Relaxed point defects in NaGaGeSe4 (I-4)

Each is one defect in a periodic cell, named by the atoms that it adds and removes. Nearby atoms may have rearranged, and its site needn't be the most stable one. Unless it was free, the lattice is the bulk crystal's, which may come from another functional.

One Se vacancy (Ga8Ge8Na8Se31, charge -2), relaxed in r2SCAN+rVV10:
55
Lattice="6.4684 6.4684 -9.0676 6.4684 6.4684 9.0676 6.4684 -6.4684 -9.0676" pbc="T T T"
Se 11.879 1.463 -15.186
Ga 13.025 0.112 -13.631
Na 9.734 -3.183 -12.933
Se 11.531 -1.144 -12.209
Ge 9.706 0.074 -11.252
Se 8.449 -1.639 -10.255
Se 11.033 1.783 -10.247
Se 14.871 4.725 -10.18
Se 8.358 4.913 -10.128
Ga 9.722 3.317 -8.963
Na 6.454 -0.113 -8.826
Na 6.84 6.797 -8.467
Se 14.62 1.836 -7.752
Se 11.367 4.618 -7.76
Se 8.175 1.936 -7.734
Ge 6.434 -3.103 -7.515
Ge 12.984 3.22 -6.724
Ge 6.506 3.265 -6.706
Se 7.674 -1.414 -6.143
Se 11.53 1.589 -5.774
Se 11.623 7.916 -5.817
Se 7.899 4.904 -5.695
Se 5.108 1.695 -5.619
Se 14.375 4.807 -5.644
Na 9.667 -3.068 -5.049
Ga 6.406 -0.101 -4.618
Ga 12.802 -0.053 -4.552
Ga 13.055 6.485 -4.513
Na 9.682 3.19 -4.16
Se 4.787 -1.48 -3.453
Se 8.198 7.926 -3.394
Se 14.632 7.904 -3.4
Se 11.272 -1.414 -3.303
Se 7.914 1.169 -3.166
Se 11.496 5.19 -3.21
Ge 3.229 -0.067 -2.343
Ge 9.754 6.517 -2.292
Ge 9.69 -0.066 -2.177
Se 4.482 1.715 -1.489
Se 8.334 4.759 -1.511
Se 11.03 1.66 -1.206
Se 11.085 8.102 -1.141
Na 6.406 0.076 -0.294
Ga 9.62 3.311 -0.049
Na 6.412 6.371 -0.038
Ga 9.761 9.649 0.125
Ga 2.869 2.713 0.296
Se 4.715 4.371 1.099
Se 8.099 1.889 1.178
Se 11.36 11.051 1.245
Se 10.805 4.735 1.417
Ge 6.384 3.194 2.197
Se 7.669 4.879 3.259
Na 9.812 3.096 3.858
Se 7.914 7.68 5.78

One Se vacancy (Ga8Ge8Na8Se31, charge -1, atomic moments summing to 0.6 μB), relaxed in r2SCAN+rVV10:
55
Lattice="6.4684 6.4684 -9.0676 6.4684 6.4684 9.0676 6.4684 -6.4684 -9.0676" pbc="T T T"
Na 13.091 0.202 -17.64
Se 11.921 1.467 -15.154
Na 9.736 -3.179 -13.029
Se 11.538 -1.157 -12.232
Ge 9.762 0.149 -11.329
Se 8.366 -1.562 -10.436
Se 11.062 1.785 -10.218
Se 14.887 4.688 -10.229
Se 8.29 4.857 -10.148
Ga 9.27 -3.383 -8.968
Ga 9.705 3.314 -8.96
Na 6.478 -0.074 -8.847
Se 14.587 1.84 -7.77
Se 11.338 4.628 -7.76
Se 8.174 1.922 -7.724
Ge 6.666 -3.191 -7.349
Ge 6.498 3.237 -6.69
Ge 12.96 3.229 -6.736
Se 7.731 -1.415 -6.019
Se 11.513 1.601 -5.771
Se 11.618 7.922 -5.81
Se 14.371 4.823 -5.689
Se 7.916 4.869 -5.705
Se 5.098 1.657 -5.613
Na 9.702 -3.093 -4.898
Ga 6.388 -0.088 -4.552
Ga 12.814 -0.05 -4.601
Ga 6.609 6.54 -4.557
Ga 13.072 6.486 -4.531
Na 9.691 3.19 -4.136
Se 14.663 7.942 -3.466
Se 8.195 7.902 -3.354
Se 4.783 -1.445 -3.347
Se 11.34 -1.421 -3.295
Se 11.511 5.2 -3.216
Se 7.918 1.179 -3.135
Ge 3.144 -0.07 -2.298
Ge 9.784 6.521 -2.269
Ge 9.703 -0.098 -2.207
Se 8.375 4.778 -1.442
Se 4.36 1.701 -1.316
Se 11.035 1.628 -1.236
Se 11.109 8.115 -1.13
Na 6.402 0.011 -0.324
Ga 9.663 3.264 -0.069
Na 6.39 6.323 0.05
Ga 9.752 9.634 0.128
Se 8.06 1.891 1.124
Se 4.571 4.425 1.263
Se 11.046 4.583 1.345
Se 11.301 11.023 1.329
Ge 6.352 3.174 2.172
Se 7.656 4.935 3.093
Na 9.836 3.186 3.826
Se 7.914 7.694 5.743

One Na vacancy (Ga8Ge8Na7Se32, charge -1), relaxed in r2SCAN+rVV10:
55
Lattice="6.4684 6.4684 -9.0676 6.4684 6.4684 9.0676 6.4684 -6.4684 -9.0676" pbc="T T T"
Se 11.589 1.52 -14.741
Ga 12.938 0.006 -13.482
Na 16.071 3.244 -13.538
Se 11.358 -1.271 -12.189
Ge 9.646 0.11 -11.274
Se 14.958 4.609 -10.453
Se 11.026 1.803 -10.344
Se 8.252 -1.507 -10.243
Se 8.305 5.016 -10.113
Ga 9.535 -3.181 -9.064
Na 12.934 0.004 -9.069
Ga 9.752 3.413 -9.081
Na 6.468 0.004 -8.491
Se 7.937 -4.626 -8.026
Se 11.425 4.689 -7.894
Se 14.726 1.923 -7.8
Se 8.32 2.039 -7.704
Ge 13.038 3.295 -6.855
Ge 6.395 -3.328 -6.827
Ge 6.54 3.338 -6.821
Se 11.652 1.576 -5.959
Se 7.731 -1.573 -5.876
Se 5.196 1.585 -5.874
Se 14.341 4.928 -5.74
Se 7.817 4.962 -5.675
Se 11.538 8.011 -5.745
Na 9.69 3.141 -4.622
Ga 6.467 0.007 -4.548
Ga 12.938 6.47 -4.533
Na 3.329 3.224 -4.447
Se 11.422 -1.35 -3.408
Se 11.391 5.07 -3.328
Se 14.477 7.874 -3.322
Se 4.882 -1.25 -3.22
Se 8.052 1.258 -3.216
Se 8.045 7.754 -3.12
Ge 9.799 -0.079 -2.252
Ge 3.139 0.083 -2.248
Ge 9.758 6.37 -2.21
Se 4.443 1.867 -1.384
Se 8.381 4.677 -1.278
Se 11.155 7.984 -1.176
Se 11.098 1.465 -1.058
Na 6.463 -0.002 -0.596
Ga 9.655 3.065 -0.018
Ga 9.869 9.658 0
Se 11.464 11.099 1.048
Se 7.979 1.784 1.161
Se 4.677 4.551 1.275
Se 11.081 4.44 1.363
Ge 6.372 3.177 2.209
Se 7.756 4.898 3.106
Na 9.71 3.333 4.45
Ga 6.468 6.469 4.404
Se 7.975 7.818 5.67

One Ga vacancy (Ga7Ge8Na8Se32, charge -3), loosely relaxed in r2SCAN+rVV10:
55
Lattice="6.4684 6.4684 -9.0676 6.4684 6.4684 9.0676 6.4684 -6.4684 -9.0676" pbc="T T T"
Se 12.042 1.718 -14.571
Na 16.051 3.127 -13.409
Se 11.258 -0.873 -12.72
Ge 9.578 0.055 -11.509
Se 8.343 -1.687 -10.418
Se 10.767 1.827 -10.396
Se 14.826 4.719 -10.366
Se 8.211 5.058 -10.01
Ga 9.809 -3.057 -9.125
Ga 9.491 3.275 -9.004
Na 12.942 6.457 -8.953
Se 14.328 1.725 -8.116
Se 8.304 -4.294 -7.767
Se 8.074 1.77 -7.812
Na 6.469 6.466 -7.754
Se 11.13 4.533 -7.727
Ge 12.884 3.159 -6.896
Ge 6.541 -3.066 -6.684
Ge 6.401 3.069 -6.686
Se 14.294 4.862 -5.988
Se 11.582 8.078 -5.987
Se 7.897 -1.378 -5.676
Se 5.054 1.38 -5.669
Se 11.597 1.549 -5.724
Se 7.378 4.747 -5.507
Na 9.623 3.356 -4.7
Ga 12.936 6.47 -4.732
Na 16.262 9.571 -4.691
Ga 6.473 -0.004 -4.326
Na 3.352 3.339 -4.349
Se 8.139 7.342 -3.64
Se 11.563 5.061 -3.371
Se 14.306 7.882 -3.37
Se 11.372 -1.356 -3.291
Se 4.86 -1.379 -3.092
Se 8.082 1.377 -3.099
Ge 9.824 6.415 -2.432
Ge 3.183 0.033 -2.155
Ge 9.76 -0.03 -2.156
Se 11.07 8.157 -1.351
Se 4.594 1.744 -1.294
Se 8.64 4.639 -1.319
Na 6.466 6.461 -1.338
Se 11.206 1.409 -0.944
Na 12.93 6.458 -0.2
Ga 9.604 9.523 -0.055
Ga 9.917 3.184 0.065
Se 5.075 4.748 0.954
Se 8.269 1.931 1.338
Se 11.321 4.693 1.267
Se 11.092 10.766 1.315
Ge 6.522 3.31 2.17
Se 7.824 4.91 3.341
Ga 6.475 6.463 4.571
Se 8.035 7.824 5.776

One Ga vacancy (Ga7Ge8Na8Se32, charge -2, atomic moments summing to 0.6 μB), relaxed in r2SCAN+rVV10:
55
Lattice="6.4684 6.4684 -9.0676 6.4684 6.4684 9.0676 6.4684 -6.4684 -9.0676" pbc="T T T"
Se 11.949 1.634 -14.629
Na 9.74 -3.12 -13.408
Se 11.329 -0.945 -12.678
Ge 9.621 0.096 -11.537
Se 8.395 -1.672 -10.477
Se 10.791 1.833 -10.395
Se 14.834 4.732 -10.343
Se 8.207 5.025 -10.05
Ga 9.813 -3.052 -9.121
Ga 9.482 3.272 -9.003
Na 12.933 6.455 -8.927
Se 14.355 1.713 -8.084
Na 6.463 6.461 -7.932
Se 8.307 -4.328 -7.777
Se 8.053 1.807 -7.756
Se 11.124 4.522 -7.736
Ge 12.874 3.145 -6.9
Ge 6.368 3.113 -6.657
Ge 6.591 -3.118 -6.648
Se 14.277 4.863 -6.004
Se 11.6 8.075 -6.001
Se 11.598 1.526 -5.741
Se 7.896 -1.423 -5.623
Se 5.062 1.424 -5.621
Se 7.47 4.832 -5.58
Na 9.614 3.282 -4.726
Ga 12.937 6.468 -4.746
Ga 6.475 -0.002 -4.303
Na 9.676 9.59 -4.323
Se 8.059 7.439 -3.59
Se 11.521 5.058 -3.415
Se 14.34 7.882 -3.406
Se 11.399 -1.358 -3.259
Se 4.864 -1.372 -3.083
Se 8.084 1.372 -3.09
Ge 9.774 6.372 -2.472
Ge 3.176 0.037 -2.157
Ge 9.771 -0.032 -2.156
Se 11.011 8.135 -1.415
Se 4.585 1.737 -1.272
Se 8.616 4.637 -1.317
Na 6.462 6.46 -1.175
Se 11.211 1.446 -0.98
Na 12.931 6.457 -0.203
Ga 9.597 9.517 -0.055
Ga 9.925 3.19 0.067
Se 5.043 4.76 0.993
Se 8.27 1.941 1.318
Se 11.349 4.643 1.337
Se 11.093 10.784 1.303
Ge 6.531 3.323 2.165
Se 7.821 4.934 3.322
Na 9.796 3.181 4.366
Ga 6.478 6.465 4.58
Se 8.017 7.83 5.803

One interstitial Se atom (Ga8Ge8Na8Se33, charge -2), loosely relaxed in r2SCAN+rVV10:
57
Lattice="6.4684 6.4684 -9.0676 6.4684 6.4684 9.0676 6.4684 -6.4684 -9.0676" pbc="T T T"
Se 11.513 1.697 -14.741
Ga 12.9 0.027 -13.681
Na 9.679 3.342 -13.157
Se 11.179 -1.202 -12.454
Ge 9.521 0.231 -11.42
Se 10.875 1.923 -10.365
Se 14.988 4.537 -10.419
Se 8.293 -1.512 -10.295
Se 8.359 4.953 -10.25
Na 12.86 0.056 -9.552
Ga 9.647 -3.009 -9.029
Ga 9.689 3.438 -8.916
Na 6.599 0.119 -8.788
Na 6.378 6.338 -8.645
Se 8.149 -4.485 -7.883
Se 11.37 4.714 -7.754
Se 14.47 1.798 -7.749
Se 8.278 2.081 -7.537
Ge 6.455 -3.248 -6.795
Ge 12.913 3.258 -6.697
Se 5.16 0.948 -6.439
Ge 6.415 3.182 -6.4
Se 7.748 5.383 -6.232
Se 11.505 8.081 -5.852
Se 7.824 -1.728 -5.639
Se 11.59 1.598 -5.628
Se 14.265 4.89 -5.624
Na 9.348 3.403 -4.831
Ga 6.434 0.004 -4.664
Ga 12.826 6.525 -4.558
Na 9.692 9.581 -4.111
Se 6.26 3.085 -4.019
Se 8.217 1.128 -3.38
Se 11.253 5.081 -3.429
Se 14.135 7.982 -3.169
Se 5.021 -1.171 -3.069
Se 7.868 7.67 -3.039
Ge 9.909 -0.247 -2.357
Ge 3.254 0.158 -2.184
Ge 9.649 6.312 -2.217
Se 11.126 1.446 -1.185
Se 8.384 4.583 -1.223
Se 11 7.977 -1.193
Se 4.525 1.809 -1.083
Na 6.555 -0.091 -0.487
Ga 9.736 2.993 -0.005
Ga 9.685 9.513 0.125
Se 11.27 4.447 1.109
Se 8.05 1.779 1.222
Se 4.866 4.703 1.237
Se 11.104 10.848 1.514
Ge 6.466 3.246 2.234
Se 7.909 4.88 3.204
Na 9.93 9.39 4.023
Ga 6.584 6.442 4.496
Se 8.125 7.881 5.683
Se 5.25 4.947 5.826

One interstitial Se atom (Ga8Ge8Na8Se33, charge -1, atomic moments summing to 0.7 μB), loosely relaxed in r2SCAN+rVV10:
57
Lattice="6.4684 6.4684 -9.0676 6.4684 6.4684 9.0676 6.4684 -6.4684 -9.0676" pbc="T T T"
Se 11.533 1.666 -14.804
Ga 12.827 0.071 -13.568
Na 9.734 3.355 -13.223
Se 11.086 -1.197 -12.442
Ge 9.51 0.189 -11.336
Se 15.011 4.61 -10.384
Se 10.863 1.858 -10.314
Se 8.347 4.968 -10.251
Se 8.263 -1.509 -10.236
Na 12.899 0.033 -9.489
Ga 9.692 -3.019 -9.048
Ga 9.65 3.421 -8.953
Na 6.526 0.142 -8.719
Na 6.417 6.399 -8.648
Se 8.193 -4.499 -7.908
Se 14.503 1.835 -7.779
Se 11.294 4.701 -7.761
Se 8.206 2.092 -7.541
Ge 6.504 -3.269 -6.816
Ge 12.893 3.278 -6.753
Ge 6.563 3.492 -6.524
Se 4.979 0.666 -6.232
Se 7.846 5.459 -6.057
Se 11.517 8.116 -5.821
Se 11.623 1.592 -5.677
Se 14.233 4.951 -5.736
Se 7.883 -1.785 -5.632
Na 9.43 3.305 -4.792
Ga 6.459 -0.16 -4.562
Ga 12.83 6.534 -4.565
Se 5.956 2.814 -4.398
Na 9.731 9.581 -4.018
Se 11.269 5.081 -3.427
Se 8.238 1.091 -3.35
Se 14.233 7.954 -3.217
Se 7.851 7.711 -2.994
Se 5.07 -1.278 -2.902
Ge 9.926 -0.17 -2.292
Ge 3.295 0.143 -2.188
Ge 9.639 6.306 -2.25
Se 8.375 4.562 -1.285
Se 11.152 1.521 -1.173
Se 4.574 1.845 -1.16
Se 11.015 7.969 -1.241
Na 6.541 -0.059 -0.362
Ga 9.718 3.025 0.005
Ga 9.711 9.51 0.05
Se 11.302 4.45 1.109
Se 4.857 4.723 1.247
Se 8.07 1.808 1.267
Se 11.138 10.885 1.414
Ge 6.467 3.28 2.247
Se 7.907 4.904 3.225
Na 9.722 9.368 3.752
Ga 6.608 6.479 4.518
Se 8.163 7.894 5.697
Se 5.209 5.022 5.829

One interstitial Na atom (Ga8Ge8Na9Se32, charge +1), relaxed in r2SCAN+rVV10:
57
Lattice="6.4684 6.4684 -9.0676 6.4684 6.4684 9.0676 6.4684 -6.4684 -9.0676" pbc="T T T"
Se 11.479 1.644 -14.871
Ga 12.794 0.013 -13.733
Na 9.675 3.177 -13.189
Na 16.198 3.287 -13.191
Se 11.148 -1.41 -12.677
Ge 9.636 -0.177 -11.323
Se 8.478 4.653 -10.527
Se 11.055 1.505 -10.418
Se 14.817 4.96 -10.414
Se 8.389 -1.888 -10.292
Ga 9.7 3.069 -9.185
Ga 16.17 3.391 -9.184
Na 12.823 0.156 -8.573
Na 13.039 6.3 -8.571
Se 8.102 1.827 -7.91
Se 8.054 -4.687 -7.784
Se 14.734 2.042 -7.8
Se 11.13 4.413 -7.792
Ge 6.469 3.229 -6.911
Ge 6.469 -3.235 -6.787
Ge 12.936 3.23 -6.812
Se 5.211 1.521 -5.854
Se 7.731 4.943 -5.865
Se 7.925 -1.647 -5.8
Se 11.754 1.419 -5.84
Se 14.122 5.042 -5.847
Se 11.518 8.07 -5.701
Na 16.026 3.144 -5.084
Na 9.845 3.311 -5.076
Ga 6.616 -0.017 -4.655
Ga 12.764 6.457 -4.447
Se 8.256 1.407 -3.596
Se 5.11 -1.308 -3.303
Se 7.824 7.771 -3.305
Se 11.193 5.097 -3.231
Se 11.526 -1.197 -3.086
Se 14.347 7.659 -3.089
Ge 3.391 -0.064 -2.284
Ge 9.546 6.529 -2.288
Ge 9.773 0.171 -2.247
Na 6.466 3.234 -2.228
Se 10.926 8.282 -1.464
Se 11.019 1.884 -1.218
Se 4.625 1.428 -0.913
Se 8.312 5.04 -0.914
Na 12.882 6.483 -0.391
Ga 3.218 3.088 0.136
Ga 9.722 3.38 0.138
Se 11.293 11.098 1.169
Se 8.157 1.974 1.298
Se 4.768 4.493 1.316
Se 11.347 4.688 1.295
Ge 6.467 3.232 2.386
Se 7.885 4.86 3.368
Ga 6.645 6.474 4.627
Se 8.212 7.837 5.842
Na 6.512 6.438 8.691

One interstitial Ga atom (Ga9Ge8Na8Se32, charge +3), loosely relaxed in r2SCAN+rVV10:
57
Lattice="6.4684 6.4684 -9.0676 6.4684 6.4684 9.0676 6.4684 -6.4684 -9.0676" pbc="T T T"
Se 11.67 1.494 -15.17
Ga 13.091 0.203 -13.779
Se 11.399 -1.239 -12.727
Ge 9.779 -0.068 -11.239
Se 8.492 -1.902 -10.531
Se 8.397 4.57 -10.265
Se 11.195 1.472 -10.188
Se 14.808 4.994 -10.144
Ga 16.186 3.349 -9.05
Ga 9.762 3.035 -9.034
Na 12.866 6.518 -8.593
Se 8.185 -4.569 -7.822
Se 8.111 1.703 -7.819
Se 14.747 2.012 -7.692
Se 11.17 4.461 -7.735
Ge 6.467 -3.154 -6.979
Ge 6.52 3.209 -7.022
Ge 12.95 3.255 -6.752
Se 7.734 -1.397 -5.972
Se 11.641 1.499 -5.82
Se 14.29 4.995 -5.842
Se 11.711 7.988 -5.844
Se 7.87 4.62 -5.494
Se 5.178 1.887 -5.437
Na 9.694 -3.176 -5.03
Ga 6.325 -0.14 -4.543
Ga 13.038 6.523 -4.497
Na 15.755 3.241 -4.242
Na 10.019 3.017 -4.11
Ga 6.549 3.297 -3.833
Se 4.794 -1.54 -3.415
Se 8.075 7.978 -3.399
Se 11.23 -1.365 -3.337
Se 11.446 5.273 -3.196
Se 14.635 7.79 -3.196
Se 7.67 1.232 -2.998
Ge 9.694 6.615 -2.326
Ge 3.227 -0.219 -2.234
Ge 9.782 0.03 -2.153
Se 11.037 1.88 -1.444
Se 8.284 4.879 -1.415
Se 4.621 1.498 -1.304
Se 11.003 8.286 -1.286
Na 12.981 6.401 -0.526
Na 13.03 0.117 -0.348
Ga 3.323 3.089 -0.063
Ga 9.671 3.383 -0.102
Na 6.65 6.417 0.463
Se 11.285 4.7 1.098
Se 4.763 4.491 1.226
Se 11.398 11.149 1.186
Se 8.276 1.999 1.252
Ge 6.513 3.251 2.236
Se 7.792 4.99 3.204
Na 9.644 3.086 4.139
Ga 6.433 6.41 4.562
Se 7.911 7.604 6.025

One interstitial Ga atom (Ga9Ge8Na8Se32, charge +1), relaxed in r2SCAN+rVV10:
57
Lattice="6.4684 6.4684 -9.0676 6.4684 6.4684 9.0676 6.4684 -6.4684 -9.0676" pbc="T T T"
Se 11.6 1.55 -15.056
Ga 12.847 -0.01 -13.747
Na 9.73 3.165 -13.567
Se 11.099 -1.275 -12.663
Ge 9.512 0.027 -11.45
Se 8.365 -1.793 -10.465
Se 10.892 1.7 -10.498
Se 8.343 4.839 -10.365
Se 14.844 4.877 -10.282
Na 12.895 0.128 -9.262
Ga 9.544 3.154 -9.142
Ga 16.06 3.216 -9.057
Na 6.431 6.379 -8.832
Na 12.931 6.341 -8.618
Se 8.204 -4.544 -7.914
Se 8.004 1.763 -7.913
Se 14.554 1.877 -7.757
Se 11.041 4.412 -7.747
Ge 6.541 -3.222 -6.875
Ge 6.458 3.146 -6.797
Ge 12.813 3.175 -6.779
Se 14.059 5.042 -5.955
Se 7.767 4.935 -5.927
Se 11.471 8.141 -5.869
Se 7.936 -1.655 -5.787
Se 11.62 1.448 -5.699
Se 5.295 1.596 -5.416
Na 15.997 3.242 -5.14
Na 9.756 3.311 -4.789
Ga 12.747 6.554 -4.602
Ga 6.631 -0.186 -4.466
Na 9.751 9.718 -4.108
Se 8.352 1.185 -3.449
Se 11.298 5.153 -3.29
Se 7.832 7.734 -3.259
Se 14.256 7.854 -3.265
Se 5.03 -1.416 -3.17
Ga 6.35 3.071 -2.863
Ge 3.328 -0.022 -2.268
Ge 9.585 6.458 -2.303
Ge 9.911 -0.025 -2.13
Se 10.888 8.216 -1.377
Se 8.37 4.763 -1.173
Se 4.682 1.591 -1.108
Se 11.153 1.728 -1.145
Na 12.838 6.407 -0.436
Ga 3.305 3.297 -0.027
Ga 9.777 3.254 0.095
Se 4.841 4.676 1.179
Se 8.161 1.957 1.315
Se 11.322 4.661 1.284
Se 11.139 10.903 1.386
Ge 6.461 3.318 2.272
Se 7.849 4.926 3.307
Ga 6.594 6.471 4.642
Se 8.222 7.858 5.739
Se 5.18 5.114 6.051

One interstitial Ga atom (Ga9Ge8Na8Se32, charge +2, atomic moments summing to 0.7 μB), relaxed in r2SCAN+rVV10:
57
Lattice="6.4684 6.4684 -9.0676 6.4684 6.4684 9.0676 6.4684 -6.4684 -9.0676" pbc="T T T"
Se 11.589 1.554 -15.064
Ga 12.894 0.007 -13.79
Na 9.743 3.159 -13.547
Na 16.168 3.27 -13.193
Se 11.184 -1.367 -12.723
Ge 9.585 -0.057 -11.434
Se 8.407 -1.849 -10.475
Se 10.927 1.648 -10.496
Se 8.355 4.826 -10.375
Se 14.839 4.9 -10.28
Na 12.926 0.106 -9.206
Ga 9.54 3.106 -9.166
Ga 16.065 3.216 -9.085
Na 6.44 6.401 -8.852
Na 12.953 6.329 -8.587
Se 8.213 -4.532 -7.875
Se 7.968 1.756 -7.904
Se 14.575 1.881 -7.761
Se 11.04 4.382 -7.794
Ge 6.508 -3.202 -6.893
Ge 6.5 3.243 -6.822
Ge 12.809 3.163 -6.801
Se 7.836 5.021 -6.02
Se 14.038 5.04 -5.982
Se 7.916 -1.603 -5.84
Se 11.473 8.147 -5.817
Se 11.628 1.439 -5.708
Se 5.415 1.815 -5.17
Na 15.922 3.182 -5.229
Na 9.758 3.316 -4.86
Ga 12.741 6.525 -4.593
Ga 6.633 -0.196 -4.458
Se 8.284 1.256 -3.406
Se 11.281 5.131 -3.287
Se 7.812 7.74 -3.251
Se 14.354 7.761 -3.3
Se 5.041 -1.413 -3.165
Se 11.567 -1.31 -3.047
Ga 6.2 2.933 -2.826
Ge 3.323 -0.034 -2.287
Ge 9.554 6.435 -2.32
Ge 9.893 0.037 -2.082
Se 10.871 8.181 -1.385
Se 8.289 4.7 -1.253
Se 4.719 1.607 -1.097
Se 11.142 1.773 -1.118
Na 12.859 6.381 -0.506
Ga 3.324 3.316 0.037
Ga 9.728 3.281 0.1
Se 4.846 4.687 1.244
Se 8.159 1.964 1.344
Se 11.3 4.695 1.266
Se 11.132 10.921 1.373
Ge 6.466 3.313 2.322
Se 7.857 4.922 3.35
Ga 6.592 6.476 4.656
Se 8.218 7.869 5.768

One interstitial Ge atom (Ga8Ge9Na8Se32, charge +4), relaxed in r2SCAN+rVV10:
57
Lattice="6.4684 6.4684 -9.0676 6.4684 6.4684 9.0676 6.4684 -6.4684 -9.0676" pbc="T T T"
Se 11.543 1.523 -14.928
Na 9.819 3.143 -13.252
Na 16.05 3.312 -13.246
Ge 9.655 -0.15 -11.214
Se 11.146 1.525 -10.492
Se 14.723 4.946 -10.485
Se 8.557 4.832 -10.417
Se 8.477 -1.911 -10.275
Ga 9.765 3.086 -9.231
Ga 16.098 3.379 -9.227
Na 12.796 0.141 -8.563
Na 13.073 6.324 -8.544
Se 8.122 1.814 -8.064
Se 14.701 2.03 -7.824
Se 11.164 4.426 -7.822
Se 8.19 -4.608 -7.749
Ge 6.467 3.227 -7.127
Ge 6.471 -3.237 -6.795
Ge 12.937 3.231 -6.805
Se 5.123 1.51 -6.175
Se 7.809 4.948 -6.178
Se 7.859 -1.529 -5.849
Se 11.754 1.451 -5.792
Se 14.122 5.016 -5.8
Se 11.486 8.066 -5.546
Na 9.817 3.344 -5.146
Ga 6.456 0.118 -4.81
Ga 6.479 6.345 -4.816
Ga 12.742 6.391 -4.401
Se 7.952 1.667 -3.523
Se 4.982 4.798 -3.53
Se 5.15 -1.205 -3.308
Se 7.782 7.663 -3.306
Se 11.401 -1.143 -3.191
Se 11.189 4.975 -3.178
Se 14.469 7.6 -3.187
Ge 3.397 0.003 -2.392
Ge 9.54 6.46 -2.394
Ge 6.466 3.233 -2.273
Ge 9.753 0.142 -2.147
Se 10.839 8.106 -1.351
Se 10.928 1.904 -1.205
Se 4.906 1.773 -0.993
Se 8.034 4.689 -0.996
Na 13.009 0.104 -0.267
Na 12.859 6.357 -0.297
Ga 9.583 3.182 0.299
Ga 3.361 3.288 0.298
Se 11.274 11.11 1.015
Se 11.226 4.609 1.32
Se 8.158 1.865 1.638
Se 4.785 4.604 1.637
Ge 6.47 3.233 2.611
Se 7.918 4.869 3.528
Na 9.582 9.579 3.921
Ga 6.664 6.543 4.676
Se 8.216 7.959 5.898

One interstitial Ge atom (Ga8Ge9Na8Se32, charge +2), relaxed in r2SCAN+rVV10:
57
Lattice="6.4684 6.4684 -9.0676 6.4684 6.4684 9.0676 6.4684 -6.4684 -9.0676" pbc="T T T"
Se 11.459 1.584 -14.798
Ga 12.808 -0.052 -13.654
Na 9.689 3.179 -13.165
Na 16.181 3.272 -13.173
Se 11.296 -1.519 -12.432
Se 14.257 1.338 -12.326
Ge 9.612 -0.204 -11.344
Se 8.399 4.616 -10.558
Se 8.257 -1.889 -10.375
Se 10.983 1.516 -10.441
Se 14.885 4.954 -10.435
Ga 9.644 3.068 -9.184
Ga 16.225 3.397 -9.186
Ga 9.512 -3.386 -9.024
Na 12.844 0.327 -8.651
Na 13.021 6.141 -8.635
Se 8.089 1.819 -7.875
Se 14.784 2.065 -7.784
Se 11.085 4.392 -7.776
Se 8.086 -4.641 -7.627
Ge 6.467 3.23 -6.87
Ge 12.938 3.229 -6.845
Ge 6.47 -3.234 -6.614
Se 11.758 1.398 -5.898
Se 5.187 1.508 -5.856
Se 7.75 4.954 -5.86
Se 14.117 5.06 -5.896
Se 11.509 8.116 -5.833
Se 7.944 -1.585 -5.722
Na 9.769 3.205 -5.041
Na 16.1 3.248 -5.036
Ga 6.597 0.049 -4.577
Ga 12.76 6.494 -4.532
Se 8.109 1.516 -3.353
Se 11.15 5.153 -3.36
Se 5.14 -1.346 -3.263
Se 11.504 -1.192 -3.176
Se 14.363 7.648 -3.172
Ge 3.344 -0.153 -2.345
Ge 9.796 0.197 -2.275
Ge 9.593 6.618 -2.349
Se 11.002 8.322 -1.497
Se 11.15 1.882 -1.308
Ge 6.468 3.239 -1.322
Se 4.455 1.311 -0.826
Se 8.485 5.159 -0.824
Na 12.828 6.477 -0.257
Ga 9.899 3.382 0.042
Se 7.947 2.063 0.759
Se 4.987 4.405 0.77
Se 11.308 11.109 1.201
Se 11.319 4.64 1.442
Ge 6.472 3.233 2.264
Se 7.902 4.812 3.246
Ga 6.644 6.435 4.54
Se 8.249 7.777 5.716
Na 6.57 6.451 8.828

One interstitial Ge atom (Ga8Ge9Na8Se32, charge +3, atomic moments summing to 0.7 μB), relaxed in r2SCAN+rVV10:
57
Lattice="6.4684 6.4684 -9.0676 6.4684 6.4684 9.0676 6.4684 -6.4684 -9.0676" pbc="T T T"
Se 11.466 1.572 -14.802
Ga 12.81 -0.075 -13.655
Na 9.715 3.2 -13.168
Na 16.155 3.253 -13.169
Se 11.324 -1.56 -12.399
Se 14.224 1.318 -12.292
Ge 9.624 -0.205 -11.339
Se 10.991 1.526 -10.457
Se 8.41 4.642 -10.548
Se 8.253 -1.882 -10.381
Se 14.876 4.944 -10.45
Ga 9.648 3.07 -9.189
Ga 16.221 3.395 -9.19
Ga 9.505 -3.352 -9.016
Na 12.832 0.362 -8.648
Na 13.031 6.108 -8.634
Se 8.097 1.823 -7.876
Se 14.792 2.066 -7.778
Se 11.078 4.391 -7.771
Se 8.11 -4.638 -7.611
Ge 6.468 3.23 -6.88
Ge 12.938 3.229 -6.845
Ge 6.468 -3.235 -6.611
Se 11.758 1.398 -5.897
Se 5.182 1.504 -5.874
Se 7.752 4.959 -5.878
Se 14.115 5.063 -5.897
Se 11.5 8.114 -5.83
Se 7.937 -1.576 -5.725
Na 9.756 3.197 -5.064
Na 16.109 3.259 -5.062
Ga 6.591 0.071 -4.582
Ga 12.757 6.488 -4.527
Se 11.137 5.14 -3.372
Se 8.08 1.552 -3.325
Se 5.171 -1.328 -3.23
Se 11.474 -1.187 -3.209
Se 14.394 7.644 -3.204
Ge 3.346 -0.146 -2.369
Ge 9.59 6.612 -2.37
Ge 9.782 0.195 -2.272
Se 10.993 8.296 -1.488
Se 11.155 1.874 -1.318
Ge 6.47 3.236 -1.26
Se 4.482 1.356 -0.841
Se 8.461 5.116 -0.834
Na 12.836 6.482 -0.225
Ga 9.908 3.346 0.048
Se 7.912 2.063 0.732
Se 5.028 4.404 0.738
Se 11.302 11.104 1.198
Se 11.299 4.636 1.454
Ge 6.472 3.232 2.296
Se 7.909 4.816 3.246
Ga 6.647 6.442 4.544
Se 8.26 7.793 5.705
Na 6.564 6.449 8.859
